Relaxed structures: I41/a ZrGeO4(001) on F-43m BAs(110)

2 cells of ZrGeO4(001) on 3 of BAs(110), with [100] along [001]; the film is strained by +4.2% and −1.8% in the plane and −0.7% along its normal. The learned potential PET-MAD placed the film on the substrate, for up to three pairs of terminations. DFT then relaxed up to 6 Å on each side of the interface, with the rest of the substrate held and the rest of the film rigid, and the same atoms of each slab alone.

The interface (42 As, 42 B, 14 Ge, 56 O and 14 Zr atoms), relaxed in r2SCAN+rVV10:
168
Lattice="0 4.7805 0 -10.1409 0 0 0 0 56" pbc="T T F"
As -6.764 1.116 7.471
As -3.384 1.116 7.471
As -0.003 1.116 7.471
B -8.454 2.119 7.997
B -5.073 2.119 7.997
B -1.693 2.119 7.997
As -8.451 3.611 9.312
As -5.071 3.611 9.312
As -1.69 3.611 9.312
B -6.762 4.776 9.297
B -3.381 4.776 9.297
B -0.001 4.776 9.297
As -10.138 1.188 10.998
As -6.758 1.188 10.998
As -3.378 1.188 10.998
B -8.448 2.383 11.015
B -5.068 2.383 11.015
B -1.688 2.383 11.015
B -6.761 0 12.69
B -3.38 0 12.69
B 0 0 12.69
As -8.451 3.585 12.69
As -5.07 3.585 12.69
As -1.69 3.585 12.69
As -6.761 1.195 14.38
As -3.38 1.195 14.38
As 0 1.195 14.38
B -8.451 2.39 14.38
B -5.07 2.39 14.38
B -1.69 2.39 14.38
B -6.761 0 16.07
B -3.38 0 16.07
B 0 0 16.07
As -8.451 3.585 16.07
As -5.07 3.585 16.07
As -1.69 3.585 16.07
As -6.761 1.195 17.761
As -3.38 1.195 17.761
As 0 1.195 17.761
B -8.451 2.39 17.761
B -5.07 2.39 17.761
B -1.69 2.39 17.761
B -6.761 0 19.451
B -3.38 0 19.451
B 0 0 19.451
As -8.451 3.585 19.451
As -5.07 3.585 19.451
As -1.69 3.585 19.451
As -6.761 1.195 21.141
As -3.38 1.195 21.141
As 0 1.195 21.141
B -8.451 2.39 21.141
B -5.07 2.39 21.141
B -1.69 2.39 21.141
B -6.761 0 22.831
B -3.38 0 22.831
B 0 0 22.831
As -8.451 3.585 22.831
As -5.07 3.585 22.831
As -1.69 3.585 22.831
As -6.761 1.195 24.521
As -3.38 1.195 24.521
As 0 1.195 24.521
B -8.451 2.39 24.521
B -5.07 2.39 24.521
B -1.69 2.39 24.521
B -10.133 0.007 26.247
B -6.775 0.006 26.229
As -8.463 3.575 26.227
As -5.085 3.607 26.196
As -1.668 3.587 26.191
B -3.381 4.76 26.162
As -3.368 1.224 27.76
B -1.696 2.364 27.828
As -6.774 1.219 27.924
B -8.462 2.389 27.928
B -5.067 2.378 27.881
As -0.015 1.165 28.007
As -5.007 3.776 29.385
B -3.271 0.131 29.455
As -1.822 3.448 29.523
B -0.083 4.58 29.645
B -6.766 0.042 29.657
As -8.395 3.51 29.656
O -3.18 0.926 30.589
O -6.652 0.735 30.976
O -4.815 3.293 31.217
O -10.139 2.549 31.738
Ge -0.395 4.325 31.739
Zr -3.018 2.246 32.011
Zr -8.265 2.013 32.09
Ge -5.687 4.58 32.252
O -1.929 3.921 32.724
O -9.17 0.246 32.809
O -4.326 0.712 32.924
O -6.935 3.474 32.86
O -6.73 1.05 33.641
O -1.854 1.409 33.717
O -4.244 3.06 33.739
O -9.063 2.679 33.973
Ge -5.491 2.045 34.522
Ge -0.463 2.054 34.606
Zr -8.08 4.396 34.643
Zr -2.97 4.529 34.594
O -6.382 3.295 35.438
O -1.295 3.378 35.429
O -9.805 0.724 35.461
O -4.655 0.814 35.486
O -7.218 0.79 36.364
O -2.148 0.79 36.364
O -8.906 3.348 36.364
O -3.836 3.348 36.364
Zr -5.528 4.459 37.205
Zr -0.457 4.459 37.205
Ge -8.063 2.068 37.258
Ge -2.993 2.068 37.258
O -9.412 1.239 38.085
O -4.342 1.239 38.085
O -6.712 2.896 38.086
O -1.641 2.896 38.086
O -6.714 0.507 38.982
O -1.644 0.507 38.982
O -9.411 3.629 38.982
O -4.34 3.629 38.982
Ge -8.062 4.457 39.811
Ge -2.992 4.457 39.811
Zr -5.527 2.068 39.864
Zr -0.457 2.068 39.864
O -8.905 0.957 40.704
O -3.834 0.957 40.704
O -7.217 3.18 40.705
O -2.147 3.18 40.705
O -6.371 0.957 41.606
O -1.301 0.957 41.606
O -9.753 3.181 41.606
O -4.683 3.181 41.606
Zr -8.063 2.069 42.447
Zr -2.993 2.069 42.447
Ge -5.528 4.459 42.5
Ge -0.458 4.459 42.5
O -9.247 0.506 43.327
O -4.177 0.506 43.327
O -6.877 3.63 43.327
O -1.807 3.63 43.327
O -6.886 1.233 44.242
O -1.816 1.233 44.242
O -9.238 2.901 44.243
O -4.167 2.901 44.243
Ge -5.527 2.067 45.042
Ge -0.457 2.067 45.042
Zr -8.063 4.456 45.124
Zr -2.993 4.456 45.124
O -9.742 0.771 45.895
O -4.671 0.771 45.895
O -6.383 3.363 45.896
O -1.312 3.363 45.896
O -7.159 0.822 46.929
O -2.088 0.822 46.929
O -8.967 3.313 46.928
O -3.896 3.313 46.928
Zr -5.528 4.457 47.609
Zr -0.458 4.457 47.609
Ge -8.064 2.066 47.861
Ge -2.994 2.066 47.861
O -9.342 1.046 48.566
O -4.271 1.046 48.566
O -6.787 3.09 48.566
O -1.717 3.09 48.566

The strained slab of I41/a ZrGeO4(001) alone (14 Ge, 56 O and 14 Zr atoms), relaxed in r2SCAN+rVV10:
84
Lattice="0 4.7805 0 -10.1409 0 0 0 0 30.72" pbc="T T F"
O -6.653 0.877 6.632
O -1.582 0.877 6.632
O -9.546 3.226 6.632
O -4.476 3.226 6.632
Ge -5.564 4.442 7.352
Ge -0.494 4.442 7.352
Zr -8.1 2.052 7.561
Zr -3.029 2.052 7.561
O -9.358 0.549 8.271
O -4.287 0.549 8.271
O -6.841 3.554 8.27
O -1.771 3.554 8.27
O -6.944 1.216 9.311
O -1.874 1.216 9.311
O -9.256 2.887 9.311
O -4.186 2.887 9.311
Ge -5.566 2.052 10.074
Ge -0.495 2.052 10.074
Zr -8.101 4.442 10.145
Zr -3.031 4.442 10.145
O -9.787 0.763 10.961
O -4.716 0.763 10.961
O -6.415 3.341 10.961
O -1.345 3.341 10.961
O -7.257 0.773 11.887
O -2.186 0.773 11.887
O -8.945 3.33 11.887
O -3.875 3.33 11.887
Zr -5.567 4.442 12.728
Zr -0.496 4.442 12.728
Ge -8.102 2.051 12.781
Ge -3.031 2.051 12.781
O -9.451 1.222 13.608
O -4.381 1.222 13.608
O -6.75 2.879 13.609
O -1.68 2.879 13.609
O -6.753 0.49 14.505
O -1.683 0.49 14.505
O -9.449 3.611 14.505
O -4.379 3.611 14.505
Ge -8.101 4.44 15.334
Ge -3.03 4.44 15.334
Zr -5.566 2.051 15.387
Zr -0.495 2.051 15.387
O -8.944 0.94 16.227
O -3.873 0.94 16.227
O -7.256 3.163 16.228
O -2.186 3.163 16.228
O -6.41 0.94 17.129
O -1.339 0.94 17.129
O -9.792 3.163 17.129
O -4.721 3.163 17.129
Zr -8.102 2.051 17.97
Zr -3.031 2.051 17.97
Ge -5.567 4.441 18.023
Ge -0.496 4.441 18.023
O -9.286 0.488 18.851
O -4.215 0.488 18.851
O -6.916 3.612 18.85
O -1.845 3.612 18.85
O -6.925 1.216 19.765
O -1.854 1.216 19.765
O -9.276 2.884 19.767
O -4.206 2.884 19.767
Ge -5.566 2.049 20.566
Ge -0.495 2.049 20.566
Zr -8.102 4.439 20.647
Zr -3.031 4.439 20.647
O -9.78 0.753 21.418
O -4.71 0.753 21.418
O -6.422 3.346 21.419
O -1.351 3.346 21.419
O -7.198 0.804 22.453
O -2.127 0.804 22.453
O -9.005 3.296 22.452
O -3.935 3.296 22.452
Zr -5.567 4.44 23.133
Zr -0.496 4.44 23.133
Ge -8.103 2.049 23.384
Ge -3.032 2.049 23.384
O -9.38 1.028 24.089
O -4.31 1.028 24.089
O -6.826 3.072 24.089
O -1.755 3.072 24.089
